Relaxed structures from a DFT study of the aqueous equilibrium [Ru(H2O)6]³⁺ + C10H8N2 ⇌ [Ru(C10H8N2)(H2O)4]³⁺ + 2 H2O; ligand, in any protonation state: 2,2′-bipyridine

They can include metastable forms and fragments. Learned potentials proposed many of the starting structures.

A dissolved species (10 C, 16 H, 2 N, 4 O and 1 Ru atoms, charge +3, doublet), relaxed in B3LYP-D4 in a continuum of water:
33
pbc="F F F"
Ru -0.924 0.997 -0.203
N -0.624 -0.969 -0.548
C -1.508 -1.762 -1.178
C -1.25 -3.113 -1.383
C -0.044 -3.647 -0.923
C 0.87 -2.82 -0.272
C 0.558 -1.472 -0.094
C 1.424 -0.491 0.565
C 2.68 -0.771 1.103
C 3.403 0.256 1.707
C 2.858 1.54 1.76
C 1.601 1.761 1.206
N 0.907 0.768 0.625
H -2.435 -1.298 -1.513
H -1.99 -3.727 -1.896
H 0.185 -4.704 -1.07
H 1.816 -3.216 0.094
H 3.085 -1.781 1.05
H 4.388 0.053 2.133
H 3.392 2.37 2.222
H 1.136 2.746 1.217
O -1.104 3.083 0.149
O -2.88 1.097 -1.031
O -0.086 1.457 -1.996
O -1.766 0.632 1.612
H -1.144 3.353 1.083
H -1.838 3.539 -0.299
H -3.395 1.898 -0.827
H -2.942 0.975 -1.995
H 0.549 0.845 -2.41
H -0.667 1.806 -2.696
H -2.727 0.767 1.7
H -1.528 -0.17 2.112

A dissolved species (10 C, 16 H, 2 N, 4 O and 1 Ru atoms, charge +3, doublet), relaxed in B3LYP-D4 in a continuum of water:
33
pbc="F F F"
Ru 0.744 0.427 1.102
N 0.134 1.181 -0.68
C 0.435 2.412 -1.125
C -0.014 2.869 -2.36
C -0.796 2.025 -3.15
C -1.108 0.749 -2.684
C -0.629 0.346 -1.438
C -0.883 -0.964 -0.83
C -1.626 -1.987 -1.417
C -1.794 -3.186 -0.725
C -1.218 -3.338 0.538
C -0.486 -2.286 1.075
N -0.325 -1.132 0.401
H 1.044 3.04 -0.476
H 0.252 3.875 -2.686
H -1.162 2.356 -4.124
H -1.718 0.073 -3.281
H -2.069 -1.848 -2.402
H -2.372 -3.997 -1.172
H -1.328 -4.26 1.11
H -0.015 -2.352 2.054
O -0.901 1.196 2.01
O 2.435 -0.276 0.233
O 1.391 -0.36 2.987
O 1.825 2.093 1.835
H -0.97 1.118 2.979
H -1.788 1.06 1.63
H 3.119 -0.682 0.796
H 2.403 -0.764 -0.61
H 1.979 -1.134 2.917
H 0.667 -0.638 3.575
H 2.49 2.491 1.247
H 2.284 1.894 2.671

A dissolved species (10 C, 16 H, 2 N, 4 O and 1 Ru atoms, charge +3, doublet), relaxed in B3LYP-D4 in a continuum of water:
33
pbc="F F F"
Ru 0.211 1.295 -0.358
N -1.191 0.191 0.573
C -2.324 0.708 1.079
C -3.25 -0.093 1.739
C -2.988 -1.458 1.874
C -1.812 -1.988 1.345
C -0.92 -1.139 0.691
C 0.342 -1.554 0.074
C 0.816 -2.865 0.042
C 2.026 -3.135 -0.595
C 2.734 -2.088 -1.189
C 2.215 -0.8 -1.123
N 1.051 -0.542 -0.502
H -2.471 1.779 0.945
H -4.159 0.358 2.138
H -3.696 -2.109 2.39
H -1.588 -3.05 1.438
H 0.242 -3.665 0.508
H 2.411 -4.156 -0.629
H 3.681 -2.257 -1.702
H 2.733 0.043 -1.578
O -0.794 3.18 -0.152
O 1.117 1.639 1.422
O 1.699 2.43 -1.363
O -0.755 1.047 -2.125
H -0.979 3.623 -0.999
H 2.62 2.291 -1.078
H -0.898 0.155 -2.491
H 1.742 2.384 1.482
H 1.465 0.904 1.959
H -0.311 3.833 0.385
H 1.554 3.392 -1.339
H -0.524 1.645 -2.859

A dissolved species with 12 outer waters (10 C, 40 H, 2 N, 16 O and 1 Ru atoms, charge +3, doublet), relaxed in B3LYP-D4 in a continuum of water:
69
pbc="F F F"
Ru -0.04 -0.901 -0.882
N -0.638 -0.197 -2.697
C -0.407 1.041 -3.159
C -0.86 1.455 -4.409
C -1.576 0.556 -5.199
C -1.819 -0.729 -4.716
C -1.339 -1.085 -3.455
C -1.537 -2.403 -2.837
C -2.213 -3.468 -3.432
C -2.327 -4.672 -2.738
C -1.763 -4.792 -1.466
C -1.099 -3.697 -0.924
N -0.996 -2.538 -1.596
H 0.153 1.71 -2.51
H -0.648 2.47 -4.744
H -1.944 0.849 -6.184
H -2.377 -1.449 -5.313
H -2.645 -3.359 -4.426
H -2.854 -5.514 -3.192
H -1.831 -5.718 -0.895
H -0.638 -3.726 0.063
O -1.741 -0.21 -0.032
O 1.717 -1.652 -1.673
O 0.43 -1.752 1.023
O 1.025 0.792 -0.366
H -1.589 -0.008 0.939
H -2.184 0.595 -0.46
H 2.35 -1.868 -0.937
H 2.179 -0.949 -2.223
H 1.397 -1.943 1.105
H 0.185 -1.122 1.733
H 0.514 1.657 -0.258
H 1.704 0.725 0.363
O 2.923 0.56 1.486
H 2.493 0.514 2.384
H 3.58 1.272 1.529
O -2.664 1.973 -1.078
H -1.88 2.497 -0.769
H -3.427 2.348 -0.612
O -0.804 2.941 2.598
H -1.553 3.444 2.952
H -0.048 3.092 3.226
O 2.357 -1.66 5.423
H 1.856 -1.735 6.25
H 2.288 -2.539 5.016
O -0.356 2.984 -0.083
H -0.491 3.098 0.89
H 0.079 3.803 -0.421
O 1.561 0.38 3.781
H 1.804 -0.368 4.38
H 0.658 0.193 3.447
O 0.813 5.22 -1.151
H 1.497 4.985 -1.799
H 1.27 5.791 -0.513
O -2.785 -0.72 4.31
H -2.456 -1.477 4.821
H -3.606 -1.041 3.903
O 2.775 0.472 -2.817
H 3.737 0.552 -2.725
H 2.404 1.013 -2.096
O -0.988 0.209 2.476
H -0.986 1.197 2.554
H -1.642 -0.124 3.14
O 1.291 3.051 4.311
H 1.502 2.09 4.216
H 2.073 3.519 3.981
O 3.077 -1.98 0.615
H 3.28 -1.075 0.958
H 3.78 -2.574 0.916
